Relaxed structures from a DFT study of these cases:
- (2,4-dimethylpentadienyl)(ethylcyclopentadienyl)ruthenium adsorbed on a full inhibitor layer of trimethoxy(propyl)silane (bound by Si(nPr)(OMe)3 → SiC5H13O2* + CH3O*; 1.7 per nm²) on bare TiN(100)
- the reaction Ru(EtCp)(dmpd) → Ru(dmpd)* + EtCp* (Ru(EtCp)(dmpd) = (2,4-dimethylpentadienyl)(ethylcyclopentadienyl)ruthenium) at a full inhibitor layer of trimethoxy(propyl)silane (bound by Si(nPr)(OMe)3 → SiC5H13O2* + CH3O*; 1.7 per nm²) on bare TiN(100)
- the reaction [CH3O]* + Ru(EtCp)(dmpd) → dmpd* + [CH3O]Ru(EtCp) (Ru(EtCp)(dmpd) = (2,4-dimethylpentadienyl)(ethylcyclopentadienyl)ruthenium) at a full inhibitor layer of trimethoxy(propyl)silane (bound by Si(nPr)(OMe)3 → SiC5H13O2* + CH3O*; 1.7 per nm²) on bare TiN(100)
- the reaction Ru(EtCp)(dmpd) → Ru(EtCp)* + dmpd* (Ru(EtCp)(dmpd) = (2,4-dimethylpentadienyl)(ethylcyclopentadienyl)ruthenium) at a full inhibitor layer of trimethoxy(propyl)silane (bound by Si(nPr)(OMe)3 → SiC5H13O2* + CH3O*; 1.7 per nm²) on bare TiN(100)
- (2,4-dimethylpentadienyl)(ethylcyclopentadienyl)ruthenium adsorbed on a full inhibitor layer of trimethoxy(propyl)silane (bound by Si(nPr)(OMe)3 → SiC5H13O2* + CH3O*; 1.7 per nm²), less one molecule per cell, on bare TiN(100)
- the reaction [CH3O]* + Ru(EtCp)(dmpd) → dmpd* + [CH3O]Ru(EtCp) (Ru(EtCp)(dmpd) = (2,4-dimethylpentadienyl)(ethylcyclopentadienyl)ruthenium) at a full inhibitor layer of trimethoxy(propyl)silane (bound by Si(nPr)(OMe)3 → SiC5H13O2* + CH3O*; 1.7 per nm²), less one molecule per cell, on bare TiN(100)

They can include metastable forms and reference structures, such as a clean host or a free molecule. Learned potentials proposed many of the starting structures, and made any amorphous part.

A slab (C26H52N80O6RuSi2Ti80), relaxed in r2SCAN+rVV10 with the first 80 atoms held:
247
Lattice="13.3585 0 0 0 13.3585 0 0 0 27.5" pbc="T T F"
N 0 0 6
N 6.679 0 6
Ti 4.676 0.668 6
Ti 11.355 0.668 6
N 2.672 1.336 6
N 9.351 1.336 6
Ti 0.668 2.004 6
Ti 7.347 2.004 6
N 5.343 2.672 6
N 12.023 2.672 6
Ti 3.34 3.34 6
Ti 10.019 3.34 6
N 1.336 4.008 6
N 8.015 4.008 6
Ti 6.011 4.676 6
Ti 12.691 4.676 6
N 4.008 5.343 6
N 10.687 5.343 6
Ti 2.004 6.011 6
Ti 8.683 6.011 6
N 0 6.679 6
N 6.679 6.679 6
Ti 4.676 7.347 6
Ti 11.355 7.347 6
N 2.672 8.015 6
N 9.351 8.015 6
Ti 0.668 8.683 6
Ti 7.347 8.683 6
N 5.343 9.351 6
N 12.023 9.351 6
Ti 3.34 10.019 6
Ti 10.019 10.019 6
N 1.336 10.687 6
N 8.015 10.687 6
Ti 6.011 11.355 6
Ti 12.691 11.355 6
N 4.008 12.023 6
N 10.687 12.023 6
Ti 2.004 12.691 6
Ti 8.683 12.691 6
Ti 0 0 8.112
Ti 6.679 0 8.112
N 4.676 0.668 8.112
N 11.355 0.668 8.112
Ti 2.672 1.336 8.112
Ti 9.351 1.336 8.112
N 0.668 2.004 8.112
N 7.347 2.004 8.112
Ti 5.343 2.672 8.112
Ti 12.023 2.672 8.112
N 3.34 3.34 8.112
N 10.019 3.34 8.112
Ti 1.336 4.008 8.112
Ti 8.015 4.008 8.112
N 6.011 4.676 8.112
N 12.691 4.676 8.112
Ti 4.008 5.343 8.112
Ti 10.687 5.343 8.112
N 2.004 6.011 8.112
N 8.683 6.011 8.112
Ti 0 6.679 8.112
Ti 6.679 6.679 8.112
N 4.676 7.347 8.112
N 11.355 7.347 8.112
Ti 2.672 8.015 8.112
Ti 9.351 8.015 8.112
N 0.668 8.683 8.112
N 7.347 8.683 8.112
Ti 5.343 9.351 8.112
Ti 12.023 9.351 8.112
N 3.34 10.019 8.112
N 10.019 10.019 8.112
Ti 1.336 10.687 8.112
Ti 8.015 10.687 8.112
N 6.011 11.355 8.112
N 12.691 11.355 8.112
Ti 4.008 12.023 8.112
Ti 10.687 12.023 8.112
N 2.004 12.691 8.112
N 8.683 12.691 8.112
Ti 11.346 0.64 10.206
Ti 4.687 0.679 10.239
N 2.67 1.34 10.237
N 9.346 1.336 10.233
Ti 0.665 2.004 10.204
Ti 7.335 1.997 10.197
N 5.345 2.671 10.241
N 12.03 2.669 10.234
Ti 10.024 3.333 10.227
Ti 3.359 3.355 10.224
N 1.34 4.008 10.236
N 8.007 4.001 10.236
Ti 5.982 4.668 10.217
Ti 12.697 4.703 10.224
N 10.692 5.349 10.236
Ti 2.016 6.015 10.227
Ti 8.688 6.01 10.228
N 0.006 6.681 10.242
N 6.676 6.678 10.229
Ti 4.667 7.324 10.205
Ti 11.363 7.354 10.187
N 2.671 8.016 10.234
N 9.358 8.022 10.241
Ti 0.648 8.671 10.246
Ti 7.347 8.685 10.219
N 5.345 9.348 10.23
Ti 3.346 10.009 10.198
Ti 10.044 10.037 10.223
N 1.331 10.683 10.235
N 8.017 10.687 10.236
Ti 12.665 11.348 10.227
Ti 6.011 11.376 10.238
N 4.005 12.024 10.231
Ti 2.004 12.687 10.209
Ti 8.694 12.692 10.223
N 0 13.356 10.234
N 6.686 0.004 10.253
N 4.004 5.344 10.265
N 12.021 9.348 10.256
N 10.684 12.023 10.264
Ti 2.649 1.307 12.22
Ti 9.453 1.322 12.221
Ti 12.05 2.685 12.219
Ti 1.354 3.982 12.224
Ti 8.045 4.097 12.213
Ti 10.665 5.253 12.219
Ti 6.66 6.674 12.215
Ti 2.691 8.042 12.237
Ti 9.25 8.025 12.229
Ti 5.354 9.371 12.23
Ti 1.365 10.684 12.218
Ti 8.035 10.682 12.222
Ti 3.983 12.014 12.22
Ti 13.341 13.348 12.224
Ti 5.215 2.73 12.282
N 6.027 4.68 12.323
Ti 0.128 6.633 12.282
N 4.685 7.364 12.316
Ti 12.047 9.484 12.305
N 3.335 10.024 12.314
N 10.007 10.008 12.343
N 8.675 12.699 12.33
Ti 6.632 13.225 12.293
N 4.662 0.663 12.379
N 11.369 0.684 12.358
N 0.669 1.997 12.387
N 3.317 3.328 12.377
N 10.025 3.333 12.399
N 12.697 4.667 12.382
N 2.014 6.016 12.393
N 8.678 6.012 12.398
N 0.672 8.693 12.362
N 7.34 8.681 12.403
N 6.001 11.336 12.414
N 12.709 11.367 12.382
N 2.002 12.687 12.382
Ti 3.996 5.378 12.491
Ti 10.662 12.031 12.507
N 7.384 2.024 12.672
N 11.308 7.309 12.707
Si 7.065 1.914 14.326
O 4.167 5.437 14.411
Si 11.661 7.405 14.359
O 10.566 12.013 14.41
O 5.595 2.672 14.494
O 13.2 6.759 14.534
O 6.83 0.286 14.596
H 9.745 1.125 14.605
O 11.83 9.042 14.584
H 5.821 6.667 14.684
H 8.638 7.13 14.731
H 8.549 11.921 14.784
H 3.456 7.3 14.855
H 0.901 11.68 14.88
H 11.046 3.212 15.044
C 3.388 8.367 15.045
H 5.525 9.039 14.973
H 9.43 10.39 14.992
H 8.616 3.581 15.117
H 13.196 4.767 15.13
H 6.044 4.967 15.144
C 5.306 5.781 15.122
C 4.475 9.287 15.096
C 9.502 11.484 15.12
H 2.857 13.2 15.055
H 1.382 5.649 15.283
H 1.199 8.679 15.292
C 2.191 9.103 15.322
H 4.033 1.656 15.389
C 0.299 5.722 15.402
C 3.95 10.582 15.386
C 9.602 1.693 15.539
C 4.622 2.564 15.532
C 8.347 2.583 15.495
H 3.981 3.442 15.461
H 10.457 5.6 15.512
C 2.533 10.479 15.535
H 4.526 11.489 15.461
H 12.014 10.772 15.64
C 10.536 6.686 15.659
C 9.134 7.306 15.695
C 1.574 11.616 15.747
H 11.747 1.787 15.829
C 10.885 2.457 15.822
H 9.209 8.393 15.807
C 12.018 9.701 15.836
H 6.624 11.977 15.763
C 6.503 13.057 15.848
C 2.254 12.959 15.934
H 1.519 0.398 16.058
H 5.471 13.284 16.128
H 5.058 6.064 16.157
H 9.598 11.686 16.2
H 9.462 0.903 16.283
H 12.96 9.397 16.295
H 0.06 5.963 16.441
H 5.112 2.535 16.51
H 7.951 2.753 16.504
H 11.196 9.457 16.515
H 7.176 0.064 16.63
H 11.021 6.809 16.638
H 0.927 11.398 16.6
H 8.142 5.658 16.692
H 10.839 2.975 16.784
C 8.257 6.739 16.804
H 7.26 7.184 16.792
H 2.907 12.955 16.811
Ru 3.524 9.195 17.082
H 2.346 6.727 17.801
H 8.698 6.927 17.787
H 6.24 9.359 17.9
H 0.4 8.029 18.095
H 5.72 11.638 18.184
C 3.004 7.463 18.258
C 5.295 9.008 18.31
H 0.459 9.688 18.719
H 3.856 7.02 18.754
H 5.375 8.041 18.787
C 2.343 8.614 18.787
C 4.452 10.037 18.83
H 4.159 12.187 18.825
C 0.841 8.674 18.858
C 4.957 11.451 18.941
C 3.074 9.793 19.127
H 2.486 10.658 19.423
H 0.494 8.311 19.831
H 5.425 11.609 19.919

A slab (C26H52N80O6RuSi2Ti80), relaxed in r2SCAN+rVV10 with the first 80 atoms held:
247
Lattice="13.3585 0 0 0 13.3585 0 0 0 27.5" pbc="T T F"
N 0 0 6
N 6.679 0 6
Ti 4.676 0.668 6
Ti 11.355 0.668 6
N 2.672 1.336 6
N 9.351 1.336 6
Ti 0.668 2.004 6
Ti 7.347 2.004 6
N 5.343 2.672 6
N 12.023 2.672 6
Ti 3.34 3.34 6
Ti 10.019 3.34 6
N 1.336 4.008 6
N 8.015 4.008 6
Ti 6.011 4.676 6
Ti 12.691 4.676 6
N 4.008 5.343 6
N 10.687 5.343 6
Ti 2.004 6.011 6
Ti 8.683 6.011 6
N 0 6.679 6
N 6.679 6.679 6
Ti 4.676 7.347 6
Ti 11.355 7.347 6
N 2.672 8.015 6
N 9.351 8.015 6
Ti 0.668 8.683 6
Ti 7.347 8.683 6
N 5.343 9.351 6
N 12.023 9.351 6
Ti 3.34 10.019 6
Ti 10.019 10.019 6
N 1.336 10.687 6
N 8.015 10.687 6
Ti 6.011 11.355 6
Ti 12.691 11.355 6
N 4.008 12.023 6
N 10.687 12.023 6
Ti 2.004 12.691 6
Ti 8.683 12.691 6
Ti 0 0 8.112
Ti 6.679 0 8.112
N 4.676 0.668 8.112
N 11.355 0.668 8.112
Ti 2.672 1.336 8.112
Ti 9.351 1.336 8.112
N 0.668 2.004 8.112
N 7.347 2.004 8.112
Ti 5.343 2.672 8.112
Ti 12.023 2.672 8.112
N 3.34 3.34 8.112
N 10.019 3.34 8.112
Ti 1.336 4.008 8.112
Ti 8.015 4.008 8.112
N 6.011 4.676 8.112
N 12.691 4.676 8.112
Ti 4.008 5.343 8.112
Ti 10.687 5.343 8.112
N 2.004 6.011 8.112
N 8.683 6.011 8.112
Ti 0 6.679 8.112
Ti 6.679 6.679 8.112
N 4.676 7.347 8.112
N 11.355 7.347 8.112
Ti 2.672 8.015 8.112
Ti 9.351 8.015 8.112
N 0.668 8.683 8.112
N 7.347 8.683 8.112
Ti 5.343 9.351 8.112
Ti 12.023 9.351 8.112
N 3.34 10.019 8.112
N 10.019 10.019 8.112
Ti 1.336 10.687 8.112
Ti 8.015 10.687 8.112
N 6.011 11.355 8.112
N 12.691 11.355 8.112
Ti 4.008 12.023 8.112
Ti 10.687 12.023 8.112
N 2.004 12.691 8.112
N 8.683 12.691 8.112
Ti 11.345 0.64 10.205
Ti 4.678 0.664 10.238
N 2.669 1.334 10.24
N 9.347 1.336 10.22
Ti 0.666 1.997 10.201
Ti 7.337 2.002 10.232
N 5.343 2.668 10.236
N 12.031 2.663 10.226
Ti 10.027 3.333 10.215
Ti 3.364 3.354 10.217
N 1.34 4.003 10.229
N 8.008 4.005 10.219
Ti 5.982 4.675 10.203
Ti 12.694 4.693 10.211
N 10.691 5.349 10.222
Ti 2.013 6.012 10.217
Ti 8.686 6.011 10.219
N 0.006 6.68 10.232
N 6.673 6.682 10.226
Ti 4.66 7.337 10.213
Ti 11.36 7.354 10.214
N 2.67 8.023 10.244
N 9.356 8.026 10.231
Ti 0.66 8.682 10.243
Ti 7.348 8.689 10.209
N 12.022 9.352 10.246
Ti 3.349 10.025 10.231
Ti 10.042 10.043 10.212
N 8.01 10.689 10.236
Ti 5.983 11.373 10.237
Ti 12.668 11.352 10.221
Ti 2.027 12.669 10.226
Ti 8.7 12.688 10.214
N 0.008 13.353 10.238
N 4.003 5.346 10.258
N 5.339 9.351 10.271
N 1.335 10.686 10.279
N 4.003 12.018 10.295
N 10.687 12.023 10.262
N 6.684 13.356 10.252
Ti 2.65 1.316 12.221
Ti 9.459 1.317 12.203
Ti 12.054 2.685 12.208
Ti 1.352 3.983 12.213
Ti 8.053 4.109 12.192
Ti 10.665 5.254 12.198
Ti 6.658 6.679 12.21
Ti 9.242 8.027 12.214
Ti 8.041 10.686 12.222
Ti 13.338 13.353 12.228
Ti 5.229 2.743 12.269
N 6.03 4.686 12.299
Ti 0.093 6.616 12.265
N 4.686 7.35 12.317
Ti 2.683 7.984 12.27
N 0.642 8.667 12.304
Ti 5.382 9.361 12.317
Ti 12.024 9.474 12.282
N 3.349 10.004 12.302
N 10.002 10.009 12.325
Ti 1.338 10.712 12.324
N 8.677 12.704 12.313
Ti 6.649 13.252 12.271
N 4.679 0.679 12.353
N 11.371 0.681 12.358
N 0.668 1.999 12.377
N 3.32 3.328 12.37
N 10.027 3.334 12.365
N 12.689 4.655 12.362
N 2.005 5.995 12.37
N 8.681 6.018 12.39
N 7.337 8.686 12.409
N 6.028 11.352 12.364
N 12.705 11.361 12.391
N 1.986 12.722 12.376
Ti 4.003 5.37 12.501
Ti 3.959 12.001 12.471
Ti 10.659 12.031 12.519
N 7.39 2.034 12.582
N 11.299 7.317 12.653
Si 7.18 2.067 14.264
H 2.306 7.177 14.293
Si 11.568 7.38 14.327
Ru 3.268 10.065 14.331
O 5.676 2.76 14.444
O 4.2 5.412 14.39
O 10.487 11.986 14.397
H 4.231 12.782 14.359
H 9.937 1.423 14.519
O 13.077 6.688 14.491
H 0.513 9.232 14.472
O 11.696 9.013 14.599
O 7.08 0.501 14.745
H 8.45 11.818 14.692
H 11.232 3.55 14.794
H 8.746 3.889 14.81
H 6.192 5.088 14.837
H 5.672 6.794 14.848
H 8.486 7.07 14.75
C 2.412 8.107 14.843
H 5.495 11.618 14.819
H 9.384 10.324 14.929
C 4.429 11.827 14.912
C 1.427 9.144 15.021
C 5.353 5.757 15.079
C 9.409 11.417 15.061
H 1.195 5.46 15.195
C 8.5 2.924 15.278
H 3.889 3.231 15.288
H 4.338 1.493 15.368
C 9.778 2.067 15.398
H 10.336 5.562 15.435
C 4.697 2.519 15.453
C 0.24 5.864 15.533
C 11.052 2.863 15.629
C 10.424 6.643 15.596
H 2.2 12.977 15.631
H 11.917 2.201 15.716
C 9.027 7.267 15.684
H 5.913 9.844 15.698
H 12.019 10.671 15.746
H 12.911 5.044 15.755
H 9.102 8.356 15.765
C 3.357 8.24 15.91
C 11.821 9.611 15.896
C 7.077 0.211 16.149
H 4.171 7.571 16.122
H 9.45 11.623 16.142
H 9.661 1.344 16.208
H 5.195 5.706 16.167
C 1.793 9.899 16.161
H 8.116 3.18 16.273
C 4.074 12.147 16.303
H 7.188 12.499 16.268
H 5.127 2.679 16.446
H 0.415 6.463 16.431
H 10.885 9.498 16.446
H 10.986 3.461 16.542
H 12.638 9.15 16.454
C 2.833 12.98 16.521
H 6.135 0.512 16.604
H 7.905 0.716 16.647
H 10.934 6.744 16.568
C 6.456 10.097 16.601
H 1.232 10.717 16.586
C 2.936 9.282 16.75
H 3.085 0.658 16.763
H 8.096 5.641 16.772
H 7.375 9.554 16.797
C 8.215 6.725 16.854
H 7.22 7.173 16.89
C 4.819 11.815 17.391
H 2.244 12.604 17.361
C 6.012 10.998 17.501
H 8.714 6.934 17.805
C 3.336 9.428 18.178
H 4.401 9.232 18.306
H 4.472 12.219 18.342
H 3.14 10.439 18.533
H 2.723 7.407 18.706
H 7.669 10.571 18.822
C 6.787 11.21 18.776
H 1.449 8.612 18.9
H 7.106 12.253 18.873
C 2.521 8.433 19.017
H 6.16 10.997 19.647
H 2.768 8.527 20.076

A slab (C26H52N80O6RuSi2Ti80), relaxed in r2SCAN+rVV10 with the first 80 atoms held:
247
Lattice="13.3585 0 0 0 13.3585 0 0 0 27.5" pbc="T T F"
N 0 0 6
N 6.679 0 6
Ti 4.676 0.668 6
Ti 11.355 0.668 6
N 2.672 1.336 6
N 9.351 1.336 6
Ti 0.668 2.004 6
Ti 7.347 2.004 6
N 5.343 2.672 6
N 12.023 2.672 6
Ti 3.34 3.34 6
Ti 10.019 3.34 6
N 1.336 4.008 6
N 8.015 4.008 6
Ti 6.011 4.676 6
Ti 12.691 4.676 6
N 4.008 5.343 6
N 10.687 5.343 6
Ti 2.004 6.011 6
Ti 8.683 6.011 6
N 0 6.679 6
N 6.679 6.679 6
Ti 4.676 7.347 6
Ti 11.355 7.347 6
N 2.672 8.015 6
N 9.351 8.015 6
Ti 0.668 8.683 6
Ti 7.347 8.683 6
N 5.343 9.351 6
N 12.023 9.351 6
Ti 3.34 10.019 6
Ti 10.019 10.019 6
N 1.336 10.687 6
N 8.015 10.687 6
Ti 6.011 11.355 6
Ti 12.691 11.355 6
N 4.008 12.023 6
N 10.687 12.023 6
Ti 2.004 12.691 6
Ti 8.683 12.691 6
Ti 0 0 8.112
Ti 6.679 0 8.112
N 4.676 0.668 8.112
N 11.355 0.668 8.112
Ti 2.672 1.336 8.112
Ti 9.351 1.336 8.112
N 0.668 2.004 8.112
N 7.347 2.004 8.112
Ti 5.343 2.672 8.112
Ti 12.023 2.672 8.112
N 3.34 3.34 8.112
N 10.019 3.34 8.112
Ti 1.336 4.008 8.112
Ti 8.015 4.008 8.112
N 6.011 4.676 8.112
N 12.691 4.676 8.112
Ti 4.008 5.343 8.112
Ti 10.687 5.343 8.112
N 2.004 6.011 8.112
N 8.683 6.011 8.112
Ti 0 6.679 8.112
Ti 6.679 6.679 8.112
N 4.676 7.347 8.112
N 11.355 7.347 8.112
Ti 2.672 8.015 8.112
Ti 9.351 8.015 8.112
N 0.668 8.683 8.112
N 7.347 8.683 8.112
Ti 5.343 9.351 8.112
Ti 12.023 9.351 8.112
N 3.34 10.019 8.112
N 10.019 10.019 8.112
Ti 1.336 10.687 8.112
Ti 8.015 10.687 8.112
N 6.011 11.355 8.112
N 12.691 11.355 8.112
Ti 4.008 12.023 8.112
Ti 10.687 12.023 8.112
N 2.004 12.691 8.112
N 8.683 12.691 8.112
Ti 11.348 0.638 10.203
Ti 4.661 0.688 10.242
N 9.349 1.333 10.229
Ti 0.689 1.974 10.217
Ti 7.336 1.993 10.223
N 12.035 2.663 10.237
Ti 3.357 3.35 10.229
Ti 10.019 3.334 10.222
N 1.336 4.001 10.234
N 8.003 3.999 10.232
Ti 5.979 4.67 10.214
Ti 12.693 4.695 10.221
N 10.689 5.344 10.223
Ti 2.016 6.013 10.212
Ti 8.684 6.005 10.223
N 0.008 6.679 10.236
N 6.675 6.678 10.226
Ti 4.667 7.321 10.194
Ti 11.357 7.348 10.229
N 2.672 8.019 10.224
N 9.356 8.021 10.228
Ti 0.649 8.681 10.228
Ti 7.353 8.682 10.208
N 5.342 9.348 10.232
Ti 3.323 10.025 10.21
Ti 10.038 10.043 10.212
N 8.017 10.686 10.227
Ti 6.019 11.38 10.233
Ti 12.692 11.359 10.232
N 4.008 12.026 10.241
Ti 2.004 12.697 10.242
Ti 8.697 12.69 10.209
N 6.681 0.005 10.252
N 2.673 1.337 10.261
N 5.344 2.671 10.252
N 4.003 5.342 10.26
N 12.02 9.356 10.251
N 1.332 10.69 10.268
N 10.689 12.022 10.26
N 0.002 13.355 10.277
Ti 9.448 1.322 12.214
Ti 12.046 2.688 12.217
Ti 1.35 3.993 12.217
Ti 8.045 4.094 12.209
Ti 10.66 5.248 12.207
Ti 6.655 6.67 12.209
Ti 2.688 8.027 12.207
Ti 9.243 8.025 12.213
Ti 5.365 9.358 12.217
Ti 8.026 10.683 12.215
Ti 4.064 11.996 12.237
N 0.651 2.024 12.343
Ti 5.234 2.753 12.294
N 3.326 3.369 12.338
N 6.02 4.69 12.345
Ti 0.109 6.625 12.269
N 4.683 7.369 12.32
N 0.667 8.683 12.329
Ti 12.032 9.468 12.275
N 10.002 9.998 12.318
N 12.667 11.354 12.334
N 2.029 12.688 12.279
N 8.68 12.694 12.304
Ti 6.653 13.236 12.298
N 4.687 0.664 12.352
N 11.357 0.676 12.365
Ti 2.639 1.303 12.415
N 10.018 3.332 12.389
N 12.691 4.666 12.375
N 2.004 6.022 12.355
N 8.677 6.014 12.385
N 7.339 8.675 12.389
N 3.361 10 12.357
Ti 1.382 10.66 12.378
N 6.021 11.33 12.422
Ti 13.313 13.339 12.363
Ti 3.987 5.395 12.532
Ti 10.645 12.015 12.517
N 7.387 2.016 12.64
N 11.317 7.329 12.615
H 3.35 2.015 14.15
Si 7.115 1.909 14.317
Si 11.586 7.354 14.292
Ru 1.827 12.724 14.266
O 3.95 5.587 14.394
H 1.777 9.83 14.366
O 10.471 11.915 14.395
O 5.662 2.662 14.546
O 13.129 6.743 14.497
O 6.904 0.275 14.552
H 9.901 1.226 14.586
H 8.805 7.872 14.62
O 11.673 8.959 14.659
H 0.161 10.572 14.738
C 1.233 10.722 14.717
H 8.452 11.559 14.652
H 12.491 13.029 14.709
C 2.661 1.483 14.83
H 2.745 7.214 14.845
H 10.096 5.519 14.918
H 11.037 3.402 14.98
H 7.598 5.769 15.048
H 9.532 10.182 14.996
H 8.622 3.617 15.082
H 4.486 7.444 15.119
C 9.44 11.274 15.063
H 1.214 5.493 15.23
C 3.675 6.699 15.168
H 12.927 4.817 15.266
C 0.055 13.27 15.272
H 0.103 1.001 15.376
H 1.323 3.2 15.398
C 0.164 5.721 15.415
C 10.336 6.49 15.375
H 4.139 13.257 15.377
C 9.71 1.796 15.51
C 8.405 2.604 15.454
C 9.039 7.303 15.535
H 3.802 10.56 15.475
C 3.302 0.505 15.696
C 1.927 2.361 15.718
H 4.171 3.437 15.733
H 6.243 12.033 15.651
C 10.919 2.673 15.789
C 5.247 3.297 15.773
C 6.643 13.032 15.825
H 11.836 2.088 15.858
H 5.737 4.267 15.863
C 7.823 6.455 15.872
C 1.831 11.324 15.899
H 6.938 7.072 16.042
C 11.924 9.398 16.003
H 11.845 10.482 16.023
H 9.429 11.549 16.129
H 3.531 6.419 16.222
H 9.622 1.014 16.27
H 9.187 8.071 16.299
H 12.93 9.111 16.318
C 3.164 10.771 16.34
H 5.908 0.256 16.384
H 0.048 6.077 16.44
H 10.752 6.243 16.359
H 7.572 12.956 16.392
H 8.006 2.756 16.463
H 5.493 2.654 16.62
C 13.308 12.643 16.63
H 10.792 3.231 16.722
H 11.183 8.963 16.68
H 7.996 5.852 16.768
H 3.028 9.825 16.886
C 2.962 0.805 17.02
C 2.095 1.922 17.028
H 3.694 11.459 17.001
C 0.886 11.746 16.951
H 11.216 12.798 17.021
H 13.275 3.681 17.37
C 12.167 13.026 17.517
H 12.16 0.745 17.716
H 1.417 4.544 17.725
H 3.245 0.243 17.902
H 0.935 11.285 17.939
C 0.729 3.778 18.094
C 1.451 2.452 18.274
H 12.196 12.5 18.474
H 0.747 1.704 18.66
H 0.3 4.131 19.034
H 2.216 2.555 19.052
